Relaxed structures from a DFT study of the C54 TiSi2(001) / 11.9 Cl atoms per nm² / C54 TiSi2(001) junction

They can include metastable forms and reference structures, such as a clean host or a free molecule. Learned potentials proposed many of the starting structures, and made any amorphous part.

The stack (Cl7Si62Ti31), relaxed in r2SCAN under constraints:
100
Lattice="8.2279 0 0 -4.1139 7.1682 0 0 0 40" pbc="T T F"
Ti 2.057 1.195 6.5
Si 4.834 1.195 6.5
Si 7.508 1.195 6.5
Ti -2.057 3.584 6.5
Si 0.72 3.584 6.5
Si 3.394 3.584 6.5
Si -3.394 5.973 6.5
Si -0.72 5.973 6.5
Ti 2.057 5.973 6.5
Ti 0 0 8.63
Si 2.777 0 8.63
Si 5.451 0 8.63
Si -1.337 2.389 8.63
Si 1.337 2.389 8.63
Ti 4.114 2.389 8.63
Ti 0 4.779 8.63
Si 2.777 4.779 8.63
Si 5.451 4.779 8.63
Si 0.723 1.198 10.769
Si 3.388 1.19 10.773
Ti 6.173 1.196 10.786
Si -0.726 3.589 10.767
Ti 2.048 3.588 10.77
Si 4.829 3.585 10.778
Ti -2.064 5.978 10.768
Si 0.727 5.974 10.784
Si 3.37 5.988 10.788
Si 1.369 0.022 12.893
Ti -0.009 2.387 12.916
Si 2.724 2.376 12.88
Si 5.478 2.408 12.907
Si -1.387 4.745 12.875
Si 1.354 4.776 12.919
Ti 4.105 4.795 12.921
Ti -0.005 7.161 12.948
Si 6.876 0.029 12.967
Si 3.358 3.447 14.918
Si -0.782 5.784 14.94
Si 4.881 1.269 14.986
Si 0.776 3.635 15.004
Si -3.345 6.151 14.971
Si 7.5 1.176 15.13
Ti 6.126 3.559 15.131
Ti 2.025 6.011 15.13
Ti 2.126 1.182 15.15
Ti 5.984 1.203 17.243
Cl 3.311 1.013 17.325
Cl 5.846 3.617 17.487
Cl 1.816 5.961 17.489
Cl 0.025 1.194 18.156
Cl 5.46 1.3 19.754
Cl -0.09 3.536 20.41
Cl 3.614 6.012 20.414
Ti -0.545 1.22 20.692
Si 2.284 0.475 21.403
Si 6.377 1.303 22.836
Ti -0.483 3.566 22.796
Si 4.978 3.731 22.836
Si -1.842 5.741 22.783
Ti 3.522 6.05 22.809
Si 0.646 1.234 22.956
Si 2.311 3.787 23.014
Si 0.828 5.766 23.003
Si 3.641 1.289 23.264
Si 0.172 0.023 25.012
Ti 5.581 0.074 24.987
Si -1.24 2.43 25.001
Ti 1.571 2.42 25.038
Ti -2.594 4.849 25.076
Si 0.157 4.778 25.084
Si 2.896 4.861 25.078
Si -1.371 7.115 25.104
Si 4.452 2.562 25.158
Ti -0.538 1.241 27.169
Si 2.267 1.229 27.195
Si 4.885 1.234 27.201
Si -1.851 3.611 27.205
Si 0.804 3.609 27.19
Ti 3.567 3.64 27.215
Si -3.342 6.03 27.215
Ti -0.539 6.008 27.203
Si 2.225 6.045 27.18
Ti 1.514 0.046 29.345
Si 4.29 0.046 29.345
Si 6.964 0.046 29.345
Si 0.177 2.436 29.345
Si 2.851 2.436 29.345
Ti 5.627 2.436 29.345
Si -1.263 4.825 29.345
Ti 1.514 4.825 29.345
Si 4.29 4.825 29.345
Si 0.794 1.241 31.475
Ti 3.57 1.241 31.475
Si 6.347 1.241 31.475
Ti -0.543 3.631 31.475
Si 2.233 3.631 31.475
Si 4.907 3.631 31.475
Si -1.88 6.02 31.475
Si 0.794 6.02 31.475
Ti 3.57 6.02 31.475

The stack (Cl7Si62Ti31), relaxed in r2SCAN under constraints:
100
Lattice="8.2279 0 0 -4.1139 7.1682 0 0 0 40" pbc="T T F"
Ti 2.057 1.195 6.5
Si 4.834 1.195 6.5
Si 7.508 1.195 6.5
Ti -2.057 3.584 6.5
Si 0.72 3.584 6.5
Si 3.394 3.584 6.5
Si -3.394 5.973 6.5
Si -0.72 5.973 6.5
Ti 2.057 5.973 6.5
Ti 0 0 8.63
Si 2.777 0 8.63
Si 5.451 0 8.63
Si -1.337 2.389 8.63
Si 1.337 2.389 8.63
Ti 4.114 2.389 8.63
Ti 0 4.779 8.63
Si 2.777 4.779 8.63
Si 5.451 4.779 8.63
Si 0.719 1.199 10.768
Si 3.385 1.191 10.772
Ti 6.17 1.197 10.787
Si -0.729 3.59 10.766
Ti 2.044 3.589 10.769
Si 4.825 3.586 10.778
Ti -2.067 5.979 10.766
Si 0.724 5.975 10.784
Si 3.366 5.989 10.788
Si 1.361 0.021 12.89
Ti -0.016 2.386 12.914
Si 2.717 2.374 12.877
Si 5.47 2.408 12.905
Si -1.396 4.743 12.874
Si 1.346 4.774 12.919
Ti 4.096 4.794 12.921
Ti -0.013 7.159 12.946
Si 6.87 0.03 12.97
Si 3.345 3.445 14.914
Si -0.79 5.781 14.938
Si 4.874 1.265 14.98
Si 0.764 3.631 15.006
Si -3.354 6.151 14.967
Ti 2.116 1.181 15.144
Si 7.493 1.186 15.138
Ti 6.11 3.562 15.132
Ti 2.017 6.01 15.13
Ti 5.955 1.205 17.247
Cl 3.261 0.993 17.314
Cl 5.772 3.62 17.481
Cl 1.825 5.963 17.488
Cl -0.032 1.273 18.213
Cl 5.356 1.248 19.722
Cl 3.621 6.054 20.444
Cl -0.49 3.639 20.47
Ti -0.663 1.241 20.727
Si 2.152 1.734 21.506
Si 3.68 0.331 22.77
Si 6.139 1.305 22.844
Ti -0.795 3.562 22.834
Ti 3.423 6.051 22.844
Si 2.434 3.604 22.878
Si 0.386 1.208 23.013
Si 4.852 3.728 23.003
Si 0.868 5.539 22.988
Si -2.249 5.84 23.005
Ti 5.381 0.051 24.989
Ti 1.325 2.44 25.046
Si 6.728 2.409 25.046
Si 4.041 2.481 25.033
Si 0.013 0.032 25.082
Si 2.639 0.073 25.052
Si -0.067 4.764 25.087
Si 2.675 4.834 25.089
Ti 5.439 4.833 25.224
Si 2.062 1.267 27.219
Si 4.674 1.255 27.188
Ti 7.489 1.255 27.202
Si 0.601 3.633 27.214
Ti 3.382 3.65 27.23
Ti -0.755 6.03 27.197
Si 2.021 6.05 27.187
Si 6.161 3.598 27.252
Si 4.686 6.056 27.264
Ti 1.303 0.064 29.365
Si 4.08 0.064 29.365
Si 6.754 0.064 29.365
Si -0.034 2.454 29.365
Si 2.64 2.454 29.365
Ti 5.417 2.454 29.365
Si -1.474 4.843 29.365
Ti 1.303 4.843 29.365
Si 4.08 4.843 29.365
Si 0.583 1.259 31.495
Ti 3.36 1.259 31.495
Si 6.137 1.259 31.495
Ti -0.754 3.648 31.495
Si 2.023 3.648 31.495
Si 4.697 3.648 31.495
Si -2.091 6.038 31.495
Si 0.583 6.038 31.495
Ti 3.36 6.038 31.495

The stack (Cl7Si62Ti31), relaxed in r2SCAN under constraints:
100
Lattice="8.2279 0 0 -4.1139 7.1682 0 0 0 40" pbc="T T F"
Ti 2.057 1.195 6.5
Si 4.834 1.195 6.5
Si 7.508 1.195 6.5
Ti -2.057 3.584 6.5
Si 0.72 3.584 6.5
Si 3.394 3.584 6.5
Si -3.394 5.973 6.5
Si -0.72 5.973 6.5
Ti 2.057 5.973 6.5
Ti 0 0 8.63
Si 2.777 0 8.63
Si 5.451 0 8.63
Si -1.337 2.389 8.63
Si 1.337 2.389 8.63
Ti 4.114 2.389 8.63
Ti 0 4.779 8.63
Si 2.777 4.779 8.63
Si 5.451 4.779 8.63
Si 0.722 1.197 10.769
Si 3.388 1.189 10.773
Ti 6.173 1.195 10.786
Si -0.726 3.587 10.768
Ti 2.048 3.587 10.77
Si 4.829 3.583 10.779
Ti -2.064 5.976 10.768
Si 0.727 5.973 10.783
Si 3.37 5.987 10.788
Si 1.367 0.018 12.893
Ti -0.011 2.383 12.916
Si 2.721 2.372 12.88
Si 5.475 2.404 12.907
Si -1.391 4.74 12.876
Si 1.351 4.772 12.918
Ti 4.101 4.791 12.922
Ti -0.009 7.156 12.946
Si 6.874 0.026 12.966
Si 3.355 3.44 14.918
Si -0.783 5.778 14.941
Si 4.878 1.26 14.984
Si 0.775 3.63 15.005
Si -3.346 6.146 14.97
Si 7.496 1.172 15.129
Ti 6.12 3.553 15.135
Ti 2.025 6.005 15.128
Ti 2.123 1.177 15.151
Ti 5.977 1.188 17.239
Cl 3.307 0.994 17.328
Cl 5.813 3.6 17.491
Cl 1.842 5.947 17.488
Cl 0.022 1.232 18.147
Cl 5.446 1.217 19.756
Cl -0.232 3.567 20.397
Cl 3.791 6.034 20.391
Ti -0.559 1.206 20.677
Si 2.434 1.823 21.61
Si 6.401 1.3 22.816
Ti -0.519 3.585 22.783
Si 2.459 3.807 22.821
Ti 3.651 6.036 22.809
Si 0.619 1.141 22.932
Si 5.081 3.792 22.922
Si -1.902 5.827 22.89
Si 0.91 5.7 22.992
Si 3.863 1.053 23.329
Ti 1.643 2.38 24.934
Ti 5.674 0.024 24.981
Si -1.175 2.393 25.002
Si 2.954 4.796 25.042
Si -3.872 7.163 25.04
Si 4.472 2.551 25.107
Si 0.214 4.743 25.081
Si -1.339 7.073 25.112
Ti -2.511 4.797 25.163
Ti -0.467 1.215 27.17
Si 2.332 1.238 27.174
Si 4.954 1.204 27.181
Si -1.767 3.57 27.225
Si 0.884 3.572 27.165
Ti 3.649 3.617 27.207
Si -3.277 6.011 27.238
Ti -0.472 5.983 27.199
Si 2.299 6.005 27.168
Ti 1.591 0.017 29.339
Si 4.368 0.017 29.339
Si 7.042 0.017 29.339
Si 0.254 2.406 29.339
Si 2.928 2.406 29.339
Ti 5.705 2.406 29.339
Si -1.186 4.796 29.339
Ti 1.591 4.796 29.339
Si 4.368 4.796 29.339
Si 0.871 1.212 31.469
Ti 3.648 1.212 31.469
Si 6.425 1.212 31.469
Ti -0.466 3.601 31.469
Si 2.311 3.601 31.469
Si 4.985 3.601 31.469
Si -1.803 5.99 31.469
Si 0.871 5.99 31.469
Ti 3.648 5.99 31.469

The stack (Cl7Si62Ti31), relaxed in r2SCAN under constraints:
100
Lattice="8.2279 0 0 -4.1139 7.1682 0 0 0 40" pbc="T T F"
Ti 2.057 1.195 6.5
Si 4.834 1.195 6.5
Si 7.508 1.195 6.5
Ti -2.057 3.584 6.5
Si 0.72 3.584 6.5
Si 3.394 3.584 6.5
Si -3.394 5.973 6.5
Si -0.72 5.973 6.5
Ti 2.057 5.973 6.5
Ti 0 0 8.63
Si 2.777 0 8.63
Si 5.451 0 8.63
Si -1.337 2.389 8.63
Si 1.337 2.389 8.63
Ti 4.114 2.389 8.63
Ti 0 4.779 8.63
Si 2.777 4.779 8.63
Si 5.451 4.779 8.63
Si 0.713 1.205 10.761
Si 3.386 1.203 10.754
Ti 6.165 1.195 10.798
Si -0.739 3.594 10.771
Ti 2.056 3.588 10.77
Si 4.851 3.582 10.797
Ti -2.054 5.974 10.763
Si 0.735 5.964 10.763
Si 3.388 5.98 10.794
Si 1.375 0.041 12.858
Ti -0.027 2.388 12.908
Si 2.718 2.36 12.882
Si -1.364 4.784 12.918
Si 1.337 4.791 12.904
Ti 4.124 4.798 12.934
Ti -0.008 7.159 12.866
Si 5.458 2.381 12.967
Si 2.757 7.159 12.966
Si 3.367 3.48 14.935
Si -3.301 6.161 14.922
Si 4.686 1.127 15.045
Si 0.739 3.667 14.953
Si -0.741 5.916 14.987
Si -0.641 1.136 15.077
Ti 2.073 1.232 15.128
Ti 6.125 3.579 15.133
Ti 2.049 5.95 15.18
Si 6.115 1.034 16.851
Ti 4.1 2.601 17.201
Cl -2.316 4.209 17.435
Cl 2.739 4.983 17.353
Cl 2.111 1.299 17.524
Cl 3.988 2.749 19.716
Cl 0.022 2.553 20.058
Cl 5.886 0.257 20.616
Cl -2.034 5.065 20.639
Ti 6.137 2.656 20.9
Ti 6.047 0.287 22.992
Ti -2.156 5.02 23.002
Si 0.525 0.15 23.112
Si -0.88 2.582 23.119
Si 4.757 2.715 23.087
Si 3.365 5.176 23.112
Si 3.238 0.093 23.234
Si 0.652 5.222 23.235
Si 1.973 2.631 23.428
Si 6.753 1.45 25.231
Ti -0.068 3.826 25.244
Si 5.382 3.835 25.22
Si 1.13 1.357 25.345
Ti 3.978 1.47 25.251
Si 2.779 3.941 25.339
Si -1.469 6.197 25.305
Si 1.269 6.271 25.304
Ti 4.015 6.232 25.353
Ti 1.96 0.25 27.439
Si 4.729 0.278 27.418
Si 3.271 2.65 27.425
Si 0.646 2.653 27.424
Ti 6.072 2.651 27.398
Si -0.814 5.022 27.416
Si 4.764 5.018 27.45
Ti 1.958 5.051 27.438
Si 7.384 0.282 27.451
Ti -0.098 1.456 29.576
Si 2.679 1.456 29.576
Si 5.353 1.456 29.576
Si -1.435 3.846 29.576
Si 1.239 3.846 29.576
Ti 4.016 3.846 29.576
Si -2.875 6.235 29.576
Ti -0.098 6.235 29.576
Si 2.679 6.235 29.576
Si 0.622 0.262 31.706
Si 3.296 0.262 31.706
Ti 6.073 0.262 31.706
Si -0.818 2.651 31.706
Ti 1.959 2.651 31.706
Si 4.736 2.651 31.706
Ti -2.155 5.04 31.706
Si 0.622 5.04 31.706
Si 3.296 5.04 31.706

The stack (Cl7Si64Ti32), relaxed in r2SCAN under constraints:
103
Lattice="8.2279 0 0 -4.1139 7.1682 0 0 0 40" pbc="T T F"
Ti 2.057 1.195 6.5
Si 4.834 1.195 6.5
Si 7.508 1.195 6.5
Ti -2.057 3.584 6.5
Si 0.72 3.584 6.5
Si 3.394 3.584 6.5
Si -3.394 5.973 6.5
Si -0.72 5.973 6.5
Ti 2.057 5.973 6.5
Ti 0 0 8.63
Si 2.777 0 8.63
Si 5.451 0 8.63
Si -1.337 2.389 8.63
Si 1.337 2.389 8.63
Ti 4.114 2.389 8.63
Ti 0 4.779 8.63
Si 2.777 4.779 8.63
Si 5.451 4.779 8.63
Si 0.715 1.202 10.76
Si 3.39 1.2 10.754
Ti 6.167 1.195 10.8
Si -0.738 3.593 10.77
Ti 2.056 3.587 10.771
Si 4.849 3.582 10.796
Ti -2.053 5.972 10.762
Si 0.737 5.962 10.767
Si 3.388 5.978 10.795
Si 1.375 0.036 12.855
Ti -0.025 2.385 12.902
Si 2.72 2.356 12.877
Si -1.365 4.778 12.916
Si 1.335 4.784 12.912
Ti 4.122 4.794 12.935
Ti -0.006 7.156 12.87
Si 5.463 2.384 12.968
Si 2.757 7.157 12.97
Si 3.349 3.477 14.93
Si -3.302 6.157 14.921
Si 4.708 1.136 15.039
Si 0.729 3.65 14.964
Si -0.741 5.905 14.981
Si -0.631 1.143 15.077
Ti 2.082 1.219 15.116
Ti 6.114 3.589 15.145
Ti 2.049 5.949 15.19
Si 6.138 1.059 16.855
Ti 4.095 2.591 17.176
Cl -2.417 4.264 17.438
Cl 2.677 4.95 17.373
Cl 2.161 1.21 17.504
Cl 0.02 3.067 19.345
Cl 4.015 2.444 19.735
Cl 6.612 0.937 21.317
Cl -0.668 5.543 21.359
Ti -0.642 3.137 21.497
Si 4.891 3.304 21.655
Si 3.602 5.312 21.99
Si 1.661 1.935 22.115
Ti 7.663 0.658 23.587
Ti -0.601 5.425 23.746
Ti 3.455 3.015 23.799
Si 6.238 3.108 23.795
Si 0.66 3.158 23.809
Si 2.09 5.438 23.781
Si 4.79 0.506 23.894
Si 2.216 0.599 23.891
Si 4.95 5.348 23.884
Si 0.127 1.818 25.866
Ti 5.587 1.813 25.921
Si -1.29 4.205 25.937
Si 4.224 4.207 25.942
Si 2.835 6.607 25.855
Si 2.804 1.811 25.959
Ti 1.483 4.211 25.962
Ti -2.645 6.591 25.982
Si 0.133 6.578 25.985
Si 0.714 0.642 28.072
Ti 3.516 0.623 28.088
Si 6.313 0.615 28.053
Ti -0.584 3.005 28.062
Si 2.204 3.005 28.088
Si 4.855 3.01 28.069
Si -1.916 5.388 28.088
Si 0.749 5.398 28.085
Ti 3.524 5.409 28.066
Ti 1.468 1.816 30.221
Si 4.245 1.816 30.221
Si 6.919 1.816 30.221
Si 0.131 4.205 30.221
Si 2.805 4.205 30.221
Ti 5.582 4.205 30.221
Si -1.309 6.594 30.221
Ti 1.468 6.594 30.221
Si 4.245 6.594 30.221
Si 2.188 0.621 32.351
Si 4.862 0.621 32.351
Ti 7.639 0.621 32.351
Si 0.748 3.01 32.351
Ti 3.525 3.01 32.351
Si 6.302 3.01 32.351
Ti -0.589 5.4 32.351
Si 2.188 5.4 32.351
Si 4.862 5.4 32.351

The stack (Cl7Si62Ti31), relaxed in r2SCAN under constraints:
100
Lattice="8.2279 0 0 -4.1139 7.1682 0 0 0 40" pbc="T T F"
Ti 2.057 1.195 6.5
Si 4.834 1.195 6.5
Si 7.508 1.195 6.5
Ti -2.057 3.584 6.5
Si 0.72 3.584 6.5
Si 3.394 3.584 6.5
Si -3.394 5.973 6.5
Si -0.72 5.973 6.5
Ti 2.057 5.973 6.5
Ti 0 0 8.63
Si 2.777 0 8.63
Si 5.451 0 8.63
Si -1.337 2.389 8.63
Si 1.337 2.389 8.63
Ti 4.114 2.389 8.63
Ti 0 4.779 8.63
Si 2.777 4.779 8.63
Si 5.451 4.779 8.63
Si 0.726 1.194 10.769
Si 3.393 1.186 10.774
Ti 6.177 1.193 10.786
Si -0.722 3.585 10.769
Ti 2.053 3.583 10.77
Si 4.833 3.581 10.78
Ti -2.059 5.973 10.769
Si 0.732 5.97 10.783
Si 3.374 5.983 10.788
Si 1.371 0.014 12.894
Ti -0.006 2.379 12.917
Si 2.725 2.367 12.88
Si 5.481 2.4 12.909
Si -1.387 4.736 12.879
Si 1.355 4.767 12.918
Ti 4.105 4.787 12.925
Ti -0.004 7.152 12.947
Si 6.879 0.022 12.964
Si 3.365 3.428 14.919
Si -0.769 5.767 14.944
Si 4.89 1.248 14.984
Si 0.79 3.622 15.008
Si -3.328 6.137 14.971
Ti 2.133 1.169 15.147
Si 7.509 1.165 15.125
Ti 6.124 3.546 15.139
Ti 2.041 5.996 15.123
Ti 6.001 1.166 17.231
Cl 3.348 0.959 17.327
Cl 5.798 3.571 17.504
Cl 1.929 5.925 17.485
Cl 0.067 1.312 18.14
Cl 5.486 1.074 19.778
Cl -0.196 3.666 20.346
Cl 3.919 6.155 20.365
Ti -0.543 1.337 20.641
Si 3.617 3.01 21.306
Ti -0.459 3.708 22.748
Si 0.837 1.302 22.822
Si 5.209 3.957 22.774
Si -1.782 6.074 22.828
Ti 3.619 6.193 22.753
Si 6.539 1.383 22.874
Si 2.186 3.938 22.93
Si 0.856 5.979 22.949
Si 3.526 1.466 23.247
Si 0.155 0.215 24.959
Ti 5.592 0.242 24.965
Si -1.225 2.595 24.969
Ti 1.549 2.567 24.997
Si 0.135 4.973 25.03
Si 2.898 5.004 24.994
Si 2.725 0.101 25.1
Si 4.436 2.72 25.093
Ti -2.601 5 25.054
Ti -0.529 1.408 27.131
Si 0.806 3.789 27.147
Si 2.234 6.207 27.13
Si 2.267 1.415 27.169
Si 4.889 1.413 27.15
Si -1.841 3.783 27.173
Ti 3.578 3.816 27.169
Si -3.342 6.208 27.173
Ti -0.528 6.178 27.168
Ti 1.52 0.217 29.304
Si 4.297 0.217 29.304
Si 6.971 0.217 29.304
Si 0.183 2.607 29.304
Si 2.857 2.607 29.304
Ti 5.634 2.607 29.304
Si -1.257 4.996 29.304
Ti 1.52 4.996 29.304
Si 4.297 4.996 29.304
Si 0.8 1.412 31.434
Ti 3.577 1.412 31.434
Si 6.354 1.412 31.434
Ti -0.537 3.801 31.434
Si 2.24 3.801 31.434
Si 4.914 3.801 31.434
Si -1.874 6.191 31.434
Si 0.8 6.191 31.434
Ti 3.577 6.191 31.434

The stack (Cl7Si62Ti31), relaxed in r2SCAN under constraints:
100
Lattice="8.2279 0 0 -4.1139 7.1682 0 0 0 40" pbc="T T F"
Ti 2.057 1.195 6.5
Si 4.834 1.195 6.5
Si 7.508 1.195 6.5
Ti -2.057 3.584 6.5
Si 0.72 3.584 6.5
Si 3.394 3.584 6.5
Si -3.394 5.973 6.5
Si -0.72 5.973 6.5
Ti 2.057 5.973 6.5
Ti 0 0 8.63
Si 2.777 0 8.63
Si 5.451 0 8.63
Si -1.337 2.389 8.63
Si 1.337 2.389 8.63
Ti 4.114 2.389 8.63
Ti 0 4.779 8.63
Si 2.777 4.779 8.63
Si 5.451 4.779 8.63
Si 0.72 1.193 10.754
Si 3.399 1.189 10.775
Ti 6.175 1.192 10.771
Si -0.741 3.6 10.764
Ti 2.046 3.586 10.784
Si 4.833 3.592 10.781
Ti -2.048 5.966 10.777
Si 0.748 5.962 10.787
Si 3.385 5.973 10.783
Si 1.355 0.045 12.867
Ti -0.026 2.382 12.864
Si 2.746 2.363 12.895
Si 5.475 2.407 12.892
Ti 4.108 4.791 12.942
Ti -0.002 7.152 12.92
Si 2.742 7.159 12.928
Si -1.354 4.767 12.954
Si 1.331 4.756 12.966
Si 4.854 1.309 14.939
Si -3.379 6.193 14.931
Si 7.465 1.142 15.001
Si 0.707 3.425 15.043
Si 3.346 3.499 14.965
Ti 2.065 1.228 15.128
Ti 2.054 5.924 15.146
Si -0.838 5.995 15.074
Ti 6.135 3.563 15.173
Si -0.149 4.629 16.797
Ti 2.228 3.666 17.229
Cl 4.899 3.667 17.377
Cl 2.191 1.278 17.526
Cl 2.681 6.052 17.466
Cl 2.212 3.752 19.76
Cl 0.152 0.186 20.262
Cl 3.39 0.891 20.918
Cl -0.824 3.348 20.917
Ti 1.201 1.984 21.074
Ti 3.2 0.858 23.271
Si 1.972 3.163 23.33
Ti -0.574 3.401 23.266
Si 4.069 4.454 23.278
Si 0.595 1.052 23.421
Si 0.444 5.723 23.502
Si -2.07 5.766 23.48
Si 2.917 6.52 23.671
Si 5.37 2.244 23.799
Si 2.674 4.556 25.488
Si 3.931 2.067 25.641
Ti 1.304 2.188 25.595
Si 6.884 2.247 25.625
Ti 5.397 4.527 25.584
Si -0.002 4.585 25.602
Si -1.526 6.914 25.591
Ti 1.287 6.986 25.574
Si 4.135 7.018 25.706
Si 2.038 0.986 27.748
Si 4.705 0.995 27.731
Si 0.57 3.391 27.746
Ti 3.363 3.393 27.711
Si 6.139 3.382 27.725
Ti -0.751 5.771 27.74
Si 2.032 5.772 27.708
Ti 7.465 1.009 27.764
Si 4.683 5.772 27.755
Si -0.031 2.191 29.888
Si 2.643 2.191 29.888
Ti 5.42 2.191 29.888
Si -1.471 4.58 29.888
Ti 1.306 4.58 29.888
Si 4.083 4.58 29.888
Ti -2.808 6.969 29.888
Si -0.031 6.969 29.888
Si 2.643 6.969 29.888
Si 0.586 0.996 32.018
Ti 3.363 0.996 32.018
Si 6.14 0.996 32.018
Ti -0.751 3.385 32.018
Si 2.026 3.385 32.018
Si 4.7 3.385 32.018
Si -2.088 5.775 32.018
Si 0.586 5.775 32.018
Ti 3.363 5.775 32.018

The stack (Cl7Si62Ti31), relaxed in r2SCAN under constraints:
100
Lattice="8.2279 0 0 -4.1139 7.1682 0 0 0 40" pbc="T T F"
Ti 2.057 1.195 6.5
Si 4.834 1.195 6.5
Si 7.508 1.195 6.5
Ti -2.057 3.584 6.5
Si 0.72 3.584 6.5
Si 3.394 3.584 6.5
Si -3.394 5.973 6.5
Si -0.72 5.973 6.5
Ti 2.057 5.973 6.5
Ti 0 0 8.63
Si 2.777 0 8.63
Si 5.451 0 8.63
Si -1.337 2.389 8.63
Si 1.337 2.389 8.63
Ti 4.114 2.389 8.63
Ti 0 4.779 8.63
Si 2.777 4.779 8.63
Si 5.451 4.779 8.63
Si 0.725 1.195 10.791
Si 3.382 1.205 10.761
Ti 6.169 1.196 10.78
Si -0.721 3.571 10.787
Ti 2.057 3.584 10.755
Si 4.836 3.596 10.787
Ti -2.056 5.973 10.776
Si 0.73 5.963 10.762
Si 3.391 5.975 10.791
Si 1.364 0.026 12.909
Ti 4.116 0.001 12.887
Si 2.734 2.375 12.876
Si 5.462 2.407 12.907
Si -1.349 4.762 12.904
Si 1.382 4.793 12.877
Si 2.75 7.145 12.914
Ti -0.004 2.373 12.977
Ti 4.118 4.797 12.973
Si 4.907 1.248 14.943
Si 3.355 3.445 14.933
Si 0.76 3.733 14.934
Si -0.793 5.918 14.938
Si 7.477 1.105 15.113
Ti 1.999 6.005 15.149
Si -3.371 6.059 15.11
Ti 2.117 1.163 15.181
Ti -2.059 3.59 15.164
Cl -0.974 2.316 17.078
Cl 5.066 4.842 17.077
Cl 2.283 1.148 17.435
Cl 1.768 6.062 17.531
Cl -0.122 4.505 19.833
Cl 4.082 6.928 19.817
Cl 2.973 3.734 19.924
Ti 1.726 6.157 20.026
Si 5.658 1.574 20.281
Si 3.623 0.391 20.425
Ti 7.769 0.285 22.139
Ti 3.72 2.681 22.078
Si 6.473 2.76 22.214
Ti -0.391 5.105 22.151
Si 5.13 0.223 22.304
Si 2.242 0.447 22.283
Si 0.796 2.554 22.339
Si 5.057 4.96 22.35
Si 2.459 5.15 22.32
Si 2.983 1.531 24.349
Ti 1.604 3.886 24.338
Si 0.253 1.475 24.406
Ti 5.746 1.516 24.379
Si -1.133 3.903 24.379
Si 4.39 3.867 24.381
Ti -2.486 6.285 24.372
Si 0.253 6.264 24.37
Si 2.989 6.313 24.391
Si 0.893 0.299 26.515
Ti 3.676 0.313 26.495
Si 6.46 0.314 26.515
Ti -0.443 2.696 26.515
Si 2.34 2.7 26.489
Si 5.001 2.697 26.509
Si -1.767 5.08 26.502
Si 0.893 5.083 26.495
Ti 3.674 5.088 26.509
Ti 1.621 1.501 28.647
Si 4.398 1.501 28.647
Si 7.072 1.501 28.647
Si 0.284 3.89 28.647
Si 2.958 3.89 28.647
Ti 5.735 3.89 28.647
Si -1.156 6.28 28.647
Ti 1.621 6.28 28.647
Si 4.398 6.28 28.647
Si 2.341 0.306 30.778
Si 5.015 0.306 30.778
Ti 7.792 0.306 30.778
Si 0.901 2.696 30.778
Ti 3.678 2.696 30.778
Si 6.455 2.696 30.778
Ti -0.436 5.085 30.778
Si 2.341 5.085 30.778
Si 5.015 5.085 30.778

The stack (Cl7Si62Ti31), relaxed in r2SCAN under constraints:
100
Lattice="8.2279 0 0 -4.1139 7.1682 0 0 0 40" pbc="T T F"
Ti 2.057 1.195 6.5
Si 4.834 1.195 6.5
Si 7.508 1.195 6.5
Ti -2.057 3.584 6.5
Si 0.72 3.584 6.5
Si 3.394 3.584 6.5
Si -3.394 5.973 6.5
Si -0.72 5.973 6.5
Ti 2.057 5.973 6.5
Ti 0 0 8.63
Si 2.777 0 8.63
Si 5.451 0 8.63
Si -1.337 2.389 8.63
Si 1.337 2.389 8.63
Ti 4.114 2.389 8.63
Ti 0 4.779 8.63
Si 2.777 4.779 8.63
Si 5.451 4.779 8.63
Si 0.718 1.196 10.755
Si 3.398 1.192 10.776
Ti 6.174 1.195 10.771
Si -0.742 3.603 10.765
Ti 2.046 3.588 10.785
Si 4.833 3.595 10.782
Ti -2.05 5.969 10.778
Si 0.748 5.964 10.787
Si 3.384 5.975 10.784
Si 1.358 0.052 12.869
Ti -0.024 2.389 12.866
Si 2.748 2.368 12.898
Si 5.477 2.412 12.893
Ti 4.111 4.798 12.945
Ti 0.001 7.158 12.92
Si 2.745 7.166 12.928
Si -1.352 4.774 12.955
Si 1.333 4.763 12.966
Si 4.852 1.317 14.941
Si -3.378 6.203 14.933
Si 7.464 1.152 15.002
Si 0.709 3.436 15.044
Si 3.347 3.508 14.969
Ti 2.065 1.237 15.136
Ti 2.056 5.935 15.146
Si -0.835 6.006 15.077
Ti 6.138 3.571 15.173
Si -0.145 4.639 16.799
Ti 2.234 3.693 17.238
Cl 4.903 3.683 17.375
Cl 2.17 1.305 17.54
Cl 2.689 6.078 17.462
Cl 2.258 3.817 19.764
Cl 0.193 0.169 20.34
Cl 3.429 0.929 20.892
Cl -0.817 3.344 20.874
Ti 1.241 2.028 21.054
Ti 3.379 0.966 23.281
Si 1.938 3.226 23.299
Ti -0.757 3.365 23.274
Si 0.676 1.081 23.358
Si 6.159 1.121 23.529
Si 4.668 3.255 23.508
Si 0.501 5.655 23.487
Si -2.005 5.842 23.487
Si 3.4 5.759 23.747
Ti 1.321 2.178 25.576
Si 4.083 2.155 25.578
Si 6.787 2.196 25.59
Si -0.055 4.545 25.572
Ti 5.402 4.581 25.584
Ti 1.339 6.93 25.576
Si -1.427 6.961 25.572
Si 2.544 4.477 25.652
Si -4.024 7.041 25.669
Si 2.059 0.981 27.742
Si 4.706 0.97 27.726
Ti 7.483 0.994 27.746
Si 0.58 3.369 27.744
Ti 3.384 3.358 27.74
Si 6.161 3.379 27.73
Ti -0.737 5.759 27.728
Si 2.056 5.75 27.735
Si 4.698 5.766 27.743
Si -0.018 2.176 29.885
Si 2.656 2.176 29.885
Ti 5.433 2.176 29.885
Si -1.458 4.566 29.885
Ti 1.319 4.566 29.885
Si 4.096 4.566 29.885
Ti -2.795 6.955 29.885
Si -0.018 6.955 29.885
Si 2.656 6.955 29.885
Si 0.599 0.982 32.015
Ti 3.376 0.982 32.015
Si 6.153 0.982 32.015
Ti -0.738 3.371 32.015
Si 2.039 3.371 32.015
Si 4.713 3.371 32.015
Si -2.075 5.761 32.015
Si 0.599 5.761 32.015
Ti 3.376 5.761 32.015
